Relaxed structures from a DFT study of Cu(iPr-amd) adsorbed on Al-terminated θ-CuAl2(001) precovered with 21.9 Cu per nm²

They can include metastable forms and reference structures, such as a clean host or a free molecule. Learned potentials proposed many of the starting structures, and made any amorphous part.

A slab (Al80C8Cu71H17N2), relaxed in rev-vdW-DF2 with the first 60 atoms held:
178
Lattice="13.5152 0 0 0 13.5152 0 0 0 27.5" pbc="T T F"
Al 2.275 0.068 6
Al 5.474 0.428 6
Al 13.447 2.275 6
Al 3.131 2.635 6
Al 7.681 2.771 6
Al 10.88 3.131 6
Al 5.338 4.978 6
Al 8.537 5.338 6
Al 13.087 5.474 6
Al 2.771 5.834 6
Al 10.744 7.681 6
Al 0.428 8.041 6
Al 4.978 8.177 6
Al 8.177 8.537 6
Al 2.635 10.384 6
Al 5.834 10.744 6
Al 10.384 10.88 6
Al 0.068 11.24 6
Al 8.041 13.087 6
Al 11.24 13.447 6
Cu 0 0 7.218
Cu 9.461 1.352 7.218
Cu 5.406 2.703 7.218
Cu 1.352 4.055 7.218
Cu 10.812 5.406 7.218
Cu 6.758 6.758 7.218
Cu 2.703 8.109 7.218
Cu 12.164 9.461 7.218
Cu 8.109 10.812 7.218
Cu 4.055 12.164 7.218
Al 3.987 0.924 8.435
Al 7.186 1.284 8.435
Al 11.736 1.419 8.435
Al 1.419 1.779 8.435
Al 9.393 3.627 8.435
Al 12.591 3.987 8.435
Al 3.627 4.122 8.435
Al 6.826 4.482 8.435
Al 1.284 6.33 8.435
Al 4.482 6.69 8.435
Al 9.033 6.826 8.435
Al 12.232 7.186 8.435
Al 6.69 9.033 8.435
Al 9.889 9.393 8.435
Al 0.924 9.529 8.435
Al 4.122 9.889 8.435
Al 12.096 11.736 8.435
Al 1.779 12.096 8.435
Al 6.33 12.232 8.435
Al 9.529 12.591 8.435
Cu 0 0 9.653
Cu 9.461 1.352 9.653
Cu 5.406 2.703 9.653
Cu 1.352 4.055 9.653
Cu 10.812 5.406 9.653
Cu 6.758 6.758 9.653
Cu 2.703 8.109 9.653
Cu 12.164 9.461 9.653
Cu 8.109 10.812 9.653
Cu 4.055 12.164 9.653
Al 3.132 2.609 10.621
Al 11.227 13.43 10.619
Al 5.379 4.966 10.706
Al 2.736 5.836 10.722
Al 0.462 8.053 10.736
Al 4.97 8.169 10.674
Al 5.842 10.822 10.74
Al 5.483 0.41 10.825
Al 7.623 2.688 10.793
Al 8.533 5.443 10.782
Al 13.087 5.351 10.791
Al 2.614 10.38 10.832
Al 2.211 13.477 10.772
Al 13.477 2.281 10.908
Al 10.768 3.187 10.91
Al 10.78 7.659 10.933
Al 8.196 8.531 10.903
Al 10.373 10.847 10.891
Al 0.033 11.218 10.884
Al 8.045 13.043 10.86
Cu 5.329 2.638 12.146
Cu 4.049 12.2 12.14
Cu 9.382 1.264 12.166
Cu 1.544 3.923 12.214
Cu 6.647 6.902 12.236
Cu 2.805 8.092 12.171
Cu 12.185 9.386 12.213
Cu 7.985 10.758 12.21
Cu 13.493 13.445 12.231
Cu 10.863 5.44 12.281
Cu 2.786 1.414 12.65
Cu 8.724 3.849 12.595
Cu 4.113 5.494 12.693
Cu 13.149 6.859 12.677
Cu 5.509 9.384 12.687
Cu 10.959 12.674 12.844
Al 11.766 1.665 12.96
Al 6.333 4.616 13.429
Al 8.817 6.256 13.547
Al 3.277 10.206 13.52
Al 4.918 0.609 13.588
Al 12.947 4.535 13.588
Al 1.943 6.097 13.635
Al 0.766 8.867 13.603
Al 10.105 10.171 13.553
Al 1.989 12.749 13.633
Al 12.935 11.306 13.717
Al 6.019 11.579 13.734
Al 8.549 12.73 13.717
Al 7.508 1.92 13.756
Al 7.559 8.816 13.816
Al 0.823 2.08 13.888
Al 3.52 3.438 13.905
Al 4.698 7.453 14.015
Al 11.278 7.611 13.954
Al 10.401 3.817 14.324
Cu 9.972 1.152 14.627
Cu 12.795 0.144 14.8
Cu 7.972 4.094 15.107
Cu 3.127 1.2 15.206
Cu 5.574 2.591 15.212
Cu 0.198 6.698 15.213
Cu 1.596 10.749 15.171
Cu 10.752 12.109 15.199
Cu 3.98 12.195 15.226
Cu 6.527 0.114 15.271
Cu 12.297 2.559 15.31
Cu 7.023 6.521 15.255
Cu 2.567 8.374 15.316
Cu 4.88 9.717 15.296
Cu 4.918 5.073 15.408
Cu 9.289 8.081 15.364
Cu 0.896 4.29 15.605
Cu 8.802 10.502 15.711
Cu 11.205 9.726 15.792
Cu 9.692 5.716 15.904
Cu 12.024 4.921 16.025
Cu 2.708 5.973 15.984
Cu 0.015 9.023 16.01
Cu 1.486 13.042 16.026
Cu 6.969 8.841 16.218
Cu 6.548 11.344 16.162
Cu 12.964 11.517 16.172
Cu 8.671 12.931 16.199
Cu 1.01 1.921 16.305
Cu 8.031 1.856 16.272
Cu 3.137 3.461 16.268
Cu 11.591 7.347 16.34
Cu 4.823 7.413 16.36
Cu 10.134 3.143 16.62
Cu 11.166 0.678 16.69
H 6.473 3.747 17.614
H 8.464 5.274 17.766
N 8.981 2.469 18.159
H 10.797 11.387 18.153
H 12.867 12.872 18.347
N 10.446 0.654 18.501
C 6.671 3.393 18.64
H 6.272 2.371 18.724
C 8.685 4.886 18.779
C 9.407 1.379 18.884
C 8.167 3.459 18.945
H 9.769 4.947 18.954
H 9.345 11.714 19.115
C 10.446 11.74 19.136
H 6.107 4.046 19.326
C 10.988 13.141 19.422
C 12.514 13.165 19.354
H 8.175 5.553 19.491
H 12.907 0.656 19.564
H 10.798 11.029 19.9
H 8.311 3.228 20.011
C 8.635 0.979 20.131
H 7.591 1.3 20.068
H 12.941 12.456 20.079
H 8.637 13.406 20.249
H 10.718 13.421 20.454
H 9.069 1.414 21.046

A slab (Al80C8Cu71H17N2), relaxed in rev-vdW-DF2 with the first 60 atoms held:
178
Lattice="13.5152 0 0 0 13.5152 0 0 0 27.5" pbc="T T F"
Al 2.275 0.068 6
Al 5.474 0.428 6
Al 13.447 2.275 6
Al 3.131 2.635 6
Al 7.681 2.771 6
Al 10.88 3.131 6
Al 5.338 4.978 6
Al 8.537 5.338 6
Al 13.087 5.474 6
Al 2.771 5.834 6
Al 10.744 7.681 6
Al 0.428 8.041 6
Al 4.978 8.177 6
Al 8.177 8.537 6
Al 2.635 10.384 6
Al 5.834 10.744 6
Al 10.384 10.88 6
Al 0.068 11.24 6
Al 8.041 13.087 6
Al 11.24 13.447 6
Cu 0 0 7.218
Cu 9.461 1.352 7.218
Cu 5.406 2.703 7.218
Cu 1.352 4.055 7.218
Cu 10.812 5.406 7.218
Cu 6.758 6.758 7.218
Cu 2.703 8.109 7.218
Cu 12.164 9.461 7.218
Cu 8.109 10.812 7.218
Cu 4.055 12.164 7.218
Al 3.987 0.924 8.435
Al 7.186 1.284 8.435
Al 11.736 1.419 8.435
Al 1.419 1.779 8.435
Al 9.393 3.627 8.435
Al 12.591 3.987 8.435
Al 3.627 4.122 8.435
Al 6.826 4.482 8.435
Al 1.284 6.33 8.435
Al 4.482 6.69 8.435
Al 9.033 6.826 8.435
Al 12.232 7.186 8.435
Al 6.69 9.033 8.435
Al 9.889 9.393 8.435
Al 0.924 9.529 8.435
Al 4.122 9.889 8.435
Al 12.096 11.736 8.435
Al 1.779 12.096 8.435
Al 6.33 12.232 8.435
Al 9.529 12.591 8.435
Cu 0 0 9.653
Cu 9.461 1.352 9.653
Cu 5.406 2.703 9.653
Cu 1.352 4.055 9.653
Cu 10.812 5.406 9.653
Cu 6.758 6.758 9.653
Cu 2.703 8.109 9.653
Cu 12.164 9.461 9.653
Cu 8.109 10.812 9.653
Cu 4.055 12.164 9.653
Al 3.132 2.606 10.619
Al 11.226 13.424 10.623
Al 5.382 4.972 10.702
Al 2.737 5.839 10.715
Al 0.464 8.059 10.737
Al 4.973 8.174 10.661
Al 5.481 0.42 10.829
Al 7.622 2.692 10.789
Al 13.089 5.352 10.788
Al 8.537 5.455 10.785
Al 2.608 10.387 10.829
Al 5.841 10.82 10.751
Al 2.21 13.479 10.776
Al 13.487 2.281 10.914
Al 10.766 3.19 10.916
Al 10.786 7.659 10.939
Al 8.201 8.531 10.907
Al 10.371 10.84 10.899
Al 0.027 11.222 10.889
Al 8.041 13.043 10.859
Cu 4.049 12.206 12.135
Cu 9.382 1.265 12.158
Cu 5.313 2.662 12.159
Cu 1.569 3.914 12.228
Cu 6.654 6.909 12.231
Cu 2.813 8.105 12.166
Cu 12.182 9.391 12.223
Cu 7.99 10.749 12.21
Cu 13.498 13.443 12.24
Cu 10.859 5.443 12.279
Cu 8.689 3.866 12.601
Cu 2.786 1.424 12.659
Cu 4.08 5.413 12.684
Cu 13.131 6.866 12.667
Cu 5.504 9.347 12.69
Cu 10.962 12.662 12.852
Al 11.774 1.655 12.952
Al 6.311 4.643 13.453
Al 8.81 6.271 13.548
Al 3.286 10.206 13.517
Al 4.914 0.608 13.587
Al 12.954 4.536 13.578
Al 1.929 6.112 13.608
Al 0.763 8.868 13.597
Al 10.106 10.17 13.573
Al 2 12.742 13.63
Al 7.498 1.914 13.732
Al 12.948 11.318 13.728
Al 6.016 11.566 13.711
Al 8.548 12.717 13.715
Al 7.549 8.821 13.844
Al 0.816 2.059 13.892
Al 3.522 3.427 13.978
Al 4.702 7.377 14.005
Al 11.284 7.609 13.975
Al 10.406 3.809 14.282
Cu 9.985 1.127 14.597
Cu 12.755 0.149 14.856
Cu 7.966 4.098 15.1
Cu 6.537 0.083 15.245
Cu 3.135 1.178 15.223
Cu 0.201 6.689 15.204
Cu 1.602 10.735 15.17
Cu 10.755 12.103 15.22
Cu 3.988 12.169 15.22
Cu 5.594 2.543 15.255
Cu 12.298 2.56 15.306
Cu 7.074 6.503 15.337
Cu 2.58 8.341 15.274
Cu 4.912 9.671 15.26
Cu 9.292 8.071 15.38
Cu 5.019 5.001 15.534
Cu 0.925 4.282 15.576
Cu 8.813 10.485 15.746
Cu 11.202 9.719 15.824
Cu 9.701 5.712 15.908
Cu 2.78 5.931 15.919
Cu 12.033 4.92 16.009
Cu 0.017 9.01 16.005
Cu 1.473 13.032 16.016
Cu 6.548 11.321 16.143
Cu 8.055 1.819 16.218
Cu 12.968 11.491 16.182
Cu 8.671 12.903 16.207
Cu 1.018 1.917 16.307
Cu 3.15 3.432 16.324
Cu 6.985 8.829 16.255
Cu 11.6 7.338 16.357
Cu 4.856 7.39 16.352
Cu 10.15 3.184 16.577
Cu 11.024 0.711 16.725
H 7.81 4.235 17.533
N 8.871 2.558 18.022
H 12.575 12.731 18.26
H 6.159 2.474 18.352
H 10.278 11.586 18.404
C 7.978 3.678 18.476
N 10.352 0.836 18.564
H 5.909 4.175 18.791
C 9.329 1.607 18.903
H 9.64 4.995 18.944
C 6.567 3.305 18.95
H 12.924 0.615 19.306
C 12.391 13.169 19.259
C 8.693 4.666 19.4
C 10.153 12.015 19.411
H 8.059 5.555 19.545
C 10.896 13.35 19.508
H 9.074 12.134 19.593
H 7.59 0.994 19.967
H 6.508 3.037 20.013
H 12.822 12.485 20.005
H 10.552 11.296 20.142
C 8.584 1.403 20.201
H 8.919 4.25 20.392
H 10.801 0.226 20.535
H 8.431 2.345 20.738
H 9.081 0.703 20.874

A slab (Al80C8Cu71H17N2), relaxed in rev-vdW-DF2 with the first 60 atoms held:
178
Lattice="13.5152 0 0 0 13.5152 0 0 0 27.5" pbc="T T F"
Al 2.275 0.068 6
Al 5.474 0.428 6
Al 13.447 2.275 6
Al 3.131 2.635 6
Al 7.681 2.771 6
Al 10.88 3.131 6
Al 5.338 4.978 6
Al 8.537 5.338 6
Al 13.087 5.474 6
Al 2.771 5.834 6
Al 10.744 7.681 6
Al 0.428 8.041 6
Al 4.978 8.177 6
Al 8.177 8.537 6
Al 2.635 10.384 6
Al 5.834 10.744 6
Al 10.384 10.88 6
Al 0.068 11.24 6
Al 8.041 13.087 6
Al 11.24 13.447 6
Cu 0 0 7.218
Cu 9.461 1.352 7.218
Cu 5.406 2.703 7.218
Cu 1.352 4.055 7.218
Cu 10.812 5.406 7.218
Cu 6.758 6.758 7.218
Cu 2.703 8.109 7.218
Cu 12.164 9.461 7.218
Cu 8.109 10.812 7.218
Cu 4.055 12.164 7.218
Al 3.987 0.924 8.435
Al 7.186 1.284 8.435
Al 11.736 1.419 8.435
Al 1.419 1.779 8.435
Al 9.393 3.627 8.435
Al 12.591 3.987 8.435
Al 3.627 4.122 8.435
Al 6.826 4.482 8.435
Al 1.284 6.33 8.435
Al 4.482 6.69 8.435
Al 9.033 6.826 8.435
Al 12.232 7.186 8.435
Al 6.69 9.033 8.435
Al 9.889 9.393 8.435
Al 0.924 9.529 8.435
Al 4.122 9.889 8.435
Al 12.096 11.736 8.435
Al 1.779 12.096 8.435
Al 6.33 12.232 8.435
Al 9.529 12.591 8.435
Cu 0 0 9.653
Cu 9.461 1.352 9.653
Cu 5.406 2.703 9.653
Cu 1.352 4.055 9.653
Cu 10.812 5.406 9.653
Cu 6.758 6.758 9.653
Cu 2.703 8.109 9.653
Cu 12.164 9.461 9.653
Cu 8.109 10.812 9.653
Cu 4.055 12.164 9.653
Al 0.435 8.075 10.621
Al 2.269 0.039 10.676
Al 5.37 4.977 10.694
Al 8.533 5.332 10.65
Al 5.532 0.433 10.84
Al 13.425 2.277 10.829
Al 13.047 5.417 10.808
Al 2.723 5.865 10.752
Al 4.923 8.159 10.755
Al 5.833 10.843 10.819
Al 10.393 10.781 10.794
Al 11.287 13.471 10.763
Al 3.158 2.648 10.896
Al 7.698 2.75 10.873
Al 10.852 3.116 10.896
Al 10.75 7.674 10.886
Al 8.071 8.6 10.885
Al 2.605 10.411 10.857
Al 0.087 11.227 10.855
Al 8.098 13.061 10.934
Cu 1.355 4.005 12.142
Cu 6.682 6.668 12.138
Cu 0.102 0.026 12.166
Cu 9.438 1.332 12.207
Cu 5.428 2.745 12.187
Cu 10.758 5.341 12.233
Cu 2.537 8.092 12.158
Cu 12.259 9.325 12.176
Cu 4.007 12.263 12.187
Cu 8.108 10.831 12.251
Cu 3.889 4.742 12.566
Cu 6.037 9.178 12.63
Cu 10.185 12.355 12.627
Cu 0.043 7.014 12.677
Cu 2.587 0.896 12.884
Cu 8.202 4.618 12.91
Al 9.019 7.111 12.951
Al 3.662 9.999 13.348
Al 12.529 11.557 13.353
Al 11.517 0.797 13.531
Al 4.653 7.211 13.536
Al 10.163 9.988 13.543
Al 4.96 0.697 13.571
Al 0.531 2.084 13.571
Al 7.436 2.168 13.604
Al 12.807 4.675 13.583
Al 2.036 5.978 13.581
Al 6.133 11.617 13.572
Al 1.774 12.154 13.624
Al 10.216 3.241 13.743
Al 0.811 9.302 13.687
Al 11.571 7.495 13.88
Al 5.882 4.6 14.01
Al 8.475 13.162 14.046
Al 3.215 2.948 14.065
Al 7.647 9.319 14.38
Cu 7.19 6.694 14.605
Cu 9.979 5.589 14.799
Cu 2.725 7.977 14.983
Cu 4.226 12.026 15.047
Cu 3.735 5.333 15.145
Cu 10.945 12.167 15.133
Cu 12.352 2.637 15.203
Cu 0.324 6.593 15.174
Cu 9.565 8.037 15.25
Cu 5.192 9.549 15.179
Cu 13.176 0.193 15.282
Cu 7.953 4.068 15.32
Cu 1.181 4.17 15.287
Cu 6.414 0.01 15.401
Cu 11.661 9.735 15.521
Cu 2.393 10.387 15.475
Cu 0.09 11.274 15.531
Cu 5.881 2.538 15.648
Cu 3.948 0.889 15.807
Cu 1.609 1.763 15.785
Cu 10.628 0.978 15.902
Cu 8.28 1.68 15.937
Cu 12.169 4.958 15.974
Cu 5.075 7.268 15.953
Cu 9.276 10.424 15.96
Cu 6.896 11.143 16.008
Cu 1.993 12.862 15.96
Cu 0.422 8.84 16.072
Cu 10.147 3.449 16.207
Cu 11.797 7.378 16.283
Cu 3.574 3.248 16.395
Cu 8.791 12.797 16.385
Cu 5.946 5.006 16.526
Cu 7.279 8.476 16.573
Cu 8.395 6.104 16.678
H 2.923 5.746 17.596
H 9.662 9.298 18.123
H 10.486 6.893 18.162
N 7.707 7.185 18.225
H 4.265 3.576 18.262
N 5.691 5.942 18.3
H 3.281 7.28 18.413
C 3.195 6.192 18.567
C 6.479 6.898 18.78
C 4.49 5.588 19.104
C 9.98 6.775 19.141
C 9.12 9.133 19.072
H 8.243 9.797 19.078
C 4.4 4.072 19.25
C 8.738 7.662 19.216
H 9.727 5.711 19.259
H 2.365 6.005 19.266
H 5.323 3.65 19.675
H 4.958 8.013 19.836
H 3.544 3.793 19.881
H 10.7 7.059 19.924
C 6.019 7.758 19.95
H 9.791 9.436 19.891
H 6.581 8.696 19.982
H 4.636 5.965 20.127
H 8.323 7.515 20.225
H 6.14 7.254 20.921

A slab (Al80C8Cu71H17N2), relaxed in rev-vdW-DF2 with the first 60 atoms held:
178
Lattice="13.5152 0 0 0 13.5152 0 0 0 27.5" pbc="T T F"
Al 2.275 0.068 6
Al 5.474 0.428 6
Al 13.447 2.275 6
Al 3.131 2.635 6
Al 7.681 2.771 6
Al 10.88 3.131 6
Al 5.338 4.978 6
Al 8.537 5.338 6
Al 13.087 5.474 6
Al 2.771 5.834 6
Al 10.744 7.681 6
Al 0.428 8.041 6
Al 4.978 8.177 6
Al 8.177 8.537 6
Al 2.635 10.384 6
Al 5.834 10.744 6
Al 10.384 10.88 6
Al 0.068 11.24 6
Al 8.041 13.087 6
Al 11.24 13.447 6
Cu 0 0 7.218
Cu 9.461 1.352 7.218
Cu 5.406 2.703 7.218
Cu 1.352 4.055 7.218
Cu 10.812 5.406 7.218
Cu 6.758 6.758 7.218
Cu 2.703 8.109 7.218
Cu 12.164 9.461 7.218
Cu 8.109 10.812 7.218
Cu 4.055 12.164 7.218
Al 3.987 0.924 8.435
Al 7.186 1.284 8.435
Al 11.736 1.419 8.435
Al 1.419 1.779 8.435
Al 9.393 3.627 8.435
Al 12.591 3.987 8.435
Al 3.627 4.122 8.435
Al 6.826 4.482 8.435
Al 1.284 6.33 8.435
Al 4.482 6.69 8.435
Al 9.033 6.826 8.435
Al 12.232 7.186 8.435
Al 6.69 9.033 8.435
Al 9.889 9.393 8.435
Al 0.924 9.529 8.435
Al 4.122 9.889 8.435
Al 12.096 11.736 8.435
Al 1.779 12.096 8.435
Al 6.33 12.232 8.435
Al 9.529 12.591 8.435
Cu 0 0 9.653
Cu 9.461 1.352 9.653
Cu 5.406 2.703 9.653
Cu 1.352 4.055 9.653
Cu 10.812 5.406 9.653
Cu 6.758 6.758 9.653
Cu 2.703 8.109 9.653
Cu 12.164 9.461 9.653
Cu 8.109 10.812 9.653
Cu 4.055 12.164 9.653
Al 3.132 2.609 10.621
Al 11.227 13.429 10.619
Al 5.38 4.966 10.706
Al 2.737 5.836 10.722
Al 0.462 8.053 10.735
Al 4.97 8.169 10.675
Al 5.842 10.822 10.74
Al 5.483 0.411 10.825
Al 7.623 2.687 10.794
Al 8.533 5.443 10.783
Al 13.087 5.351 10.791
Al 2.615 10.38 10.832
Al 2.211 13.477 10.772
Al 13.477 2.281 10.907
Al 10.768 3.187 10.909
Al 10.78 7.658 10.933
Al 8.196 8.531 10.903
Al 10.373 10.846 10.892
Al 0.034 11.217 10.883
Al 8.044 13.043 10.86
Cu 5.329 2.639 12.147
Cu 4.05 12.201 12.141
Cu 9.383 1.263 12.165
Cu 1.545 3.923 12.214
Cu 6.649 6.901 12.236
Cu 2.805 8.091 12.17
Cu 12.186 9.385 12.214
Cu 7.986 10.758 12.209
Cu 13.493 13.444 12.229
Cu 10.865 5.439 12.281
Cu 2.794 1.413 12.65
Cu 8.726 3.849 12.595
Cu 4.115 5.493 12.693
Cu 13.151 6.859 12.677
Cu 5.513 9.383 12.687
Cu 10.96 12.674 12.844
Al 11.768 1.665 12.958
Al 6.336 4.615 13.429
Al 8.82 6.255 13.548
Al 3.281 10.205 13.519
Al 4.925 0.609 13.59
Al 12.948 4.534 13.588
Al 1.944 6.096 13.634
Al 0.768 8.867 13.603
Al 10.107 10.171 13.555
Al 1.99 12.749 13.631
Al 12.938 11.305 13.716
Al 6.021 11.578 13.734
Al 8.551 12.728 13.717
Al 7.513 1.92 13.757
Al 7.563 8.816 13.817
Al 0.827 2.078 13.883
Al 3.522 3.438 13.907
Al 4.699 7.452 14.015
Al 11.281 7.612 13.955
Al 10.402 3.816 14.325
Cu 9.975 1.15 14.625
Cu 12.8 0.143 14.797
Cu 7.972 4.093 15.109
Cu 3.132 1.2 15.206
Cu 5.58 2.591 15.213
Cu 0.2 6.698 15.213
Cu 1.599 10.748 15.17
Cu 10.756 12.109 15.2
Cu 3.981 12.194 15.225
Cu 6.534 0.114 15.272
Cu 12.302 2.56 15.306
Cu 7.025 6.521 15.253
Cu 2.57 8.373 15.316
Cu 4.884 9.716 15.296
Cu 4.924 5.07 15.412
Cu 9.292 8.08 15.365
Cu 0.9 4.29 15.604
Cu 8.807 10.5 15.718
Cu 11.208 9.726 15.794
Cu 9.695 5.714 15.906
Cu 12.027 4.921 16.026
Cu 2.713 5.972 15.982
Cu 0.019 9.022 16.01
Cu 1.491 13.041 16.023
Cu 6.972 8.84 16.219
Cu 6.553 11.343 16.161
Cu 12.969 11.516 16.171
Cu 8.677 12.928 16.202
Cu 1.014 1.921 16.302
Cu 8.047 1.852 16.274
Cu 3.14 3.46 16.269
Cu 11.594 7.346 16.341
Cu 4.826 7.412 16.36
Cu 10.14 3.149 16.625
Cu 11.17 0.682 16.685
H 6.442 3.653 17.636
H 8.386 5.25 17.733
N 8.996 2.471 18.17
H 10.868 11.421 18.173
H 12.926 12.932 18.324
N 10.488 0.678 18.507
C 6.665 3.326 18.666
C 8.629 4.889 18.75
H 6.303 2.293 18.774
C 9.448 1.396 18.902
C 8.162 3.45 18.95
H 9.711 4.991 18.915
H 9.435 11.731 19.167
C 10.535 11.773 19.162
H 6.088 3.972 19.347
C 12.587 13.23 19.333
C 11.062 13.184 19.429
H 12.967 0.729 19.526
H 8.102 5.552 19.455
H 10.915 11.071 19.921
H 8.329 3.244 20.017
H 7.658 1.306 20.126
H 13.037 12.536 20.058
C 8.709 1.005 20.172
H 8.734 13.434 20.309
H 10.806 13.467 20.463
H 9.155 1.464 21.068
